Relaxed surfaces of Ca3Si4 (Immm)

Miller indices refer to the conventional cell with roughly a = 3.9 Å, b = 4.5 Å, c = 17.8 Å. A slab's termination, or an adsorbate's site, needn't be the most stable one. Unless it was free, the lattice is the bulk crystal's, which may come from another functional.

A (112) slab (12 Ca and 16 Si atoms), relaxed in r2SCAN:
28
Lattice="5.9495 0 0 -0.4316 9.3912 0 0 0 24.5998" pbc="T T F"
Si 0.568 1.468 7.586
Ca 3.518 2.163 7.656
Si 4.849 6.93 7.713
Ca 1.802 8.049 8.181
Ca 0.492 4.445 8.363
Si 4.772 9.135 8.485
Si 3.478 5.275 8.696
Si 3.9 0.542 10.317
Ca 0.916 1.286 10.548
Si 2.133 5.965 10.516
Ca 5.131 7.086 10.891
Ca 3.853 3.522 11.231
Si 2.141 8.218 11.299
Si 0.866 4.217 11.486
Si 0.861 9.03 13.114
Si 5.535 5.03 13.301
Ca 4.254 0.335 13.369
Ca 2.545 6.162 13.709
Ca 1.242 2.571 14.051
Si 5.543 7.282 14.083
Si 4.207 3.315 14.283
Si 4.198 7.973 15.903
Si 2.904 4.113 16.115
Ca 1.235 8.803 16.237
Ca -0.075 5.199 16.419
Ca 4.59 1.694 16.944
Si 2.827 6.318 16.886
Si 1.59 2.389 17.014

A (001) slab (6 Ca and 8 Si atoms), relaxed in r2SCAN:
14
Lattice="3.8898 0 0 0 4.5018 0 0 0 30.4991" pbc="T T F"
Ca 0 0 7.585
Si 1.945 2.251 8.201
Si 0 2.251 9.59
Ca 1.945 0 10.798
Si 0 2.251 11.976
Si 1.945 2.251 13.345
Ca 0 0 14.072
Ca 1.945 2.251 16.427
Si 0 0 17.154
Si 1.945 0 18.523
Ca 0 2.251 19.701
Si 1.945 0 20.909
Si 0 0 22.298
Ca 1.945 2.251 22.914

A (017) slab (15 Ca and 20 Si atoms), relaxed in r2SCAN:
35
Lattice="3.8898 0 0 1.9449 18.1049 0 0 0 26.1156" pbc="T T F"
Si 1.945 14.919 7.705
Ca 3.89 17.217 8.103
Si 3.89 9.472 8.502
Ca 1.945 11.813 8.737
Si 3.89 14.324 8.844
Ca 3.89 6.439 9.045
Si 1.945 8.694 9.681
Si 3.89 0.726 9.812
Ca 1.945 3.039 10.034
Si 3.89 13.189 10.881
Si 1.945 0.013 10.983
Ca 1.945 15.693 11
Ca 3.89 10.179 11.492
Si 3.89 4.675 11.744
Si 1.945 12.476 12.023
Ca 1.945 6.981 12.274
Si 1.945 3.991 12.98
Ca 3.89 1.484 13.058
Si 3.89 17.082 13.135
Ca 3.89 14.091 13.842
Si 3.89 8.596 14.093
Si 1.945 16.397 14.372
Ca 1.945 10.894 14.624
Si 1.945 2.954 15.132
Ca 3.89 5.38 15.115
Si 1.945 7.884 15.235
Ca 3.89 18.033 16.082
Si 3.89 2.242 16.303
Si 3.89 12.378 16.435
Ca 1.945 14.634 17.071
Si 1.945 6.748 17.272
Ca 3.89 9.26 17.379
Si 1.945 11.601 17.613
Ca 1.945 3.855 18.013
Si 3.89 6.154 18.41

A (114) slab (15 Ca and 20 Si atoms), relaxed in r2SCAN:
35
Lattice="5.9495 0 0 2.1115 10.6856 0 0 0 26.1552" pbc="T T F"
Ca 3.022 4.92 7.545
Si 7.357 7.355 7.511
Si 5.989 5.52 8.039
Ca 4.345 8.278 8.278
Si 0.576 0.425 8.405
Ca 3.515 1.029 8.706
Si 7.335 9.231 8.851
Ca 6.388 3.082 9.876
Si 4.69 5.65 9.997
Si 3.408 3.676 10.342
Ca 1.701 6.629 10.649
Si 6.008 9.475 10.815
Ca 3.029 10.183 11.227
Si 4.63 7.6 11.324
Si 2.161 4.012 12.376
Ca 3.846 1.473 12.461
Si 0.839 2.099 12.819
Ca 5.11 5.011 13.078
Si 3.431 7.922 13.336
Ca 6.373 8.549 13.694
Si 2.108 6.009 13.78
Si 5.589 2.422 14.831
Ca 3.352 10.524 14.928
Si 4.211 0.546 15.34
Ca 2.569 3.393 15.506
Si 6.811 6.345 15.813
Si 5.529 4.371 16.159
Ca 3.831 6.94 16.28
Si 2.884 0.791 17.304
Ca 6.704 8.992 17.449
Si 3.694 9.596 17.75
Ca 5.874 1.744 17.877
Si 4.23 4.502 18.116
Si 2.862 2.667 18.645
Ca 1.248 5.101 18.61

A (013) slab (12 Ca and 16 Si atoms), relaxed in r2SCAN:
28
Lattice="3.8898 0 0 1.9449 11.1861 0 0 0 29.0043" pbc="T T F"
Ca 1.945 8.64 7.633
Si 3.89 0.449 8.063
Si 3.89 10.476 8.889
Ca 1.945 2.577 9.149
Si 1.945 6.069 9.404
Si 3.89 4.878 9.938
Ca 3.89 7.978 10.748
Ca 3.89 0.079 11.114
Si 3.89 3.22 11.673
Si 1.945 2.038 12.39
Ca 1.945 5.433 12.694
Si 1.945 8.788 12.953
Si 3.89 7.806 13.894
Ca 3.89 10.778 14.312
Ca 3.89 2.81 14.692
Si 3.89 5.782 15.11
Si 1.945 4.8 16.051
Ca 1.945 8.155 16.31
Si 3.89 0.364 16.614
Si 3.89 10.368 17.331
Ca 1.945 2.322 17.89
Ca 3.89 5.61 18.257
Si 3.89 8.71 19.066
Si 1.945 7.519 19.6
Ca 1.945 11.011 19.855
Si 3.89 3.112 20.115
Si 1.945 1.953 20.941
Ca 1.945 4.948 21.371

A (015) slab (12 Ca and 16 Si atoms), relaxed in r2SCAN:
28
Lattice="3.8898 0 0 1.9449 14.3594 0 0 0 24.6133" pbc="T T F"
Si 1.945 10.243 7.634
Si 3.89 4.797 7.658
Ca 3.89 1.714 7.751
Ca 1.945 7.075 8.22
Ca 3.89 12.552 8.195
Si 1.945 3.849 8.701
Si 3.89 9.545 8.708
Si 1.945 13.91 10.191
Si 3.89 8.142 10.554
Ca 3.89 5.052 10.708
Ca 1.945 1.749 11.011
Ca 1.945 10.627 10.988
Si 3.89 13.026 11.311
Si 1.945 7.252 11.569
Si 3.89 3.087 13.045
Si 3.89 11.673 13.303
Ca 3.89 8.59 13.602
Ca 1.945 14.072 13.625
Ca 1.945 5.287 13.905
Si 1.945 2.197 14.059
Si 1.945 10.788 14.422
Si 1.945 0.794 15.905
Si 3.89 6.489 15.912
Ca 3.89 3.264 16.393
Ca 3.89 12.146 16.418
Ca 1.945 8.625 16.862
Si 3.89 0.096 16.979
Si 1.945 5.542 16.955

A (016) slab (27 Ca and 36 Si atoms), relaxed in r2SCAN:
63
Lattice="3.8898 0 0 0 32.3682 0 0 0 26.7225" pbc="T T F"
Si 0 28.767 7.73
Si 1.945 23.303 8.175
Ca 1.945 31.036 8.271
Ca 1.945 20.244 8.52
Ca 0 25.618 8.559
Si 1.945 28.109 8.835
Si 1.945 14.433 8.866
Ca 0 16.776 9.245
Si 0 8.993 9.327
Si 0 22.446 9.296
Ca 0 5.926 9.671
Ca 1.945 11.316 9.709
Si 0 13.818 9.989
Si 0 0.169 10.074
Ca 1.945 2.465 10.441
Si 1.945 8.138 10.447
Si 1.945 26.841 10.79
Si 1.945 18.29 11.128
Ca 0 29.336 11.068
Ca 1.945 23.799 11.203
Si 1.945 31.763 11.205
Ca 0 20.545 11.772
Si 0 12.571 11.944
Si 0 26.059 11.888
Si 0 3.987 12.247
Ca 1.945 15.081 12.181
Ca 0 9.507 12.35
Si 0 17.499 12.314
Ca 1.945 6.255 12.924
Si 1.945 11.77 13.029
Si 1.945 30.582 13.282
Ca 0 0.721 13.361
Si 1.945 3.227 13.44
Si 1.945 22.039 13.694
Ca 1.945 27.554 13.799
Si 0 16.311 14.408
Ca 0 24.302 14.373
Ca 1.945 18.728 14.542
Si 0 29.823 14.475
Si 0 7.751 14.835
Si 0 21.239 14.778
Ca 0 13.265 14.951
Si 1.945 2.047 15.517
Ca 1.945 10.011 15.52
Si 1.945 15.52 15.595
Ca 0 4.474 15.654
Si 1.945 6.969 15.932
Si 1.945 25.671 16.275
Ca 1.945 31.345 16.281
Si 0 1.273 16.648
Si 0 19.992 16.734
Ca 1.945 22.494 17.014
Ca 0 27.884 17.052
Si 0 11.363 17.427
Si 0 24.817 17.396
Ca 0 17.033 17.477
Si 1.945 5.701 17.887
Si 1.945 19.377 17.856
Ca 0 8.192 18.163
Ca 1.945 13.566 18.203
Ca 1.945 2.774 18.452
Si 1.945 10.507 18.547
Si 0 5.043 18.993

A (011) slab (24 Ca and 32 Si atoms), relaxed in r2SCAN:
56
Lattice="3.8898 0 0 0 18.3954 0 0 0 32.4795" pbc="T T F"
Ca 0 9.282 7.72
Ca 1.945 5.989 8.193
Ca 0 15.16 8.308
Si 0 12.137 8.955
Si 1.945 2.926 9.09
Si 0 1.662 9.292
Si 1.945 10.921 9.524
Si 1.945 8.569 9.923
Si 1.945 16.456 10.131
Si 0 17.855 10.058
Si 0 7.212 10.257
Ca 0 4.265 11.035
Ca 1.945 13.49 11.049
Ca 1.945 1.103 11.925
Ca 0 10.288 11.891
Ca 1.945 7.111 12.644
Ca 0 16.33 12.62
Si 1.945 4.134 13.446
Si 0 13.338 13.424
Si 0 2.783 13.692
Si 1.945 12.002 13.748
Si 1.945 9.688 14.317
Si 0 0.542 14.506
Si 1.945 17.563 14.594
Si 0 8.375 14.696
Ca 0 5.38 15.433
Ca 1.945 14.592 15.424
Ca 0 11.378 16.208
Ca 1.945 2.226 16.271
Ca 1.945 8.225 17.046
Ca 0 17.407 17.056
Si 1.945 5.23 17.784
Si 0 14.437 17.886
Si 1.945 13.063 17.974
Si 0 3.916 18.162
Si 0 1.603 18.731
Si 1.945 10.822 18.787
Si 0 9.47 19.034
Si 1.945 0.266 19.055
Ca 0 6.493 19.836
Ca 1.945 15.67 19.859
Ca 1.945 3.316 20.588
Ca 0 12.501 20.555
Ca 0 0.115 21.43
Ca 1.945 9.339 21.445
Si 1.945 6.393 22.222
Si 0 15.544 22.349
Si 1.945 14.145 22.421
Si 0 5.035 22.556
Si 0 2.684 22.956
Si 1.945 11.942 23.188
Si 0 10.678 23.389
Si 1.945 1.468 23.525
Ca 1.945 16.84 24.171
Ca 0 7.616 24.286
Ca 1.945 4.323 24.759

A (011) slab (12 Ca and 16 Si atoms), relaxed in r2SCAN with the first 14 atoms held:
28
Lattice="3.8898 0 0 1.9449 9.1977 0 0 0 31.6767" pbc="T T F"
Ca 1.945 7.119 11.875
Si 1.945 4.128 12.63
Si 3.89 2.805 12.964
Si 3.89 0.5 13.545
Si 3.89 8.375 13.879
Ca 3.89 5.384 14.634
Ca 1.945 2.203 15.437
Ca 1.945 8.22 16.24
Si 1.945 5.229 16.995
Si 3.89 3.907 17.329
Si 3.89 1.602 17.91
Si 1.945 0.279 18.244
Ca 3.89 6.486 18.999
Ca 1.945 3.305 19.802
Ca 1.945 5.936 7.547
Si 1.945 2.915 8.312
Si 3.89 1.646 8.501
Si 1.945 8.637 9.28
Si 3.89 7.246 9.382
Ca 3.89 4.258 10.258
Ca 1.945 1.097 11.119
Ca 3.89 0.107 20.619
Si 1.945 6.379 21.399
Si 3.89 5.021 21.725
Si 3.89 2.679 22.17
Si 1.945 1.458 22.694
Ca 3.89 7.587 23.465
Ca 1.945 4.319 23.943
